Relaxed structures: monolayer HfSe2 on NiSi2(111)

The learned potential PET-MAD placed the sheet on the contact. DFT then relaxed the sheet and the contact's outer planes.

The sheet on a slab of the contact (HfNi3Se2Si6), relaxed in r2SCAN+rVV10:
12
Lattice="3.7545 0 0 -1.8772 3.2515 0 0 0 27.4997" pbc="T T F"
Si 0 2.168 7.086
Ni 0 0 7.797
Si 1.877 1.084 8.524
Si 0 0 10.095
Ni 1.877 1.084 10.87
Si 0 2.168 11.686
Si 1.877 1.082 13.253
Ni 0 2.166 13.968
Si 1.877 3.25 14.737
Se -1.874 3.249 17.35
Hf 0.003 2.166 18.951
Se 1.88 1.082 20.486

The sheet on a slab of the contact (HfNi4Se2Si8), relaxed in r2SCAN+rVV10:
15
Lattice="3.7545 0 0 -1.8772 3.2515 0 0 0 30.6307" pbc="T T F"
Si 1.877 1.084 7.069
Ni 0 2.168 7.798
Si 0 0 8.524
Si 0 2.168 10.088
Ni 0 0 10.88
Si 1.877 1.084 11.683
Si 0 0 13.223
Ni 1.877 1.084 13.998
Si 0 2.168 14.827
Si 1.877 1.083 16.388
Ni 0 2.167 17.102
Si 1.877 3.251 17.894
Se 1.877 3.25 20.482
Hf 0 2.166 22.083
Se 1.877 1.082 23.619
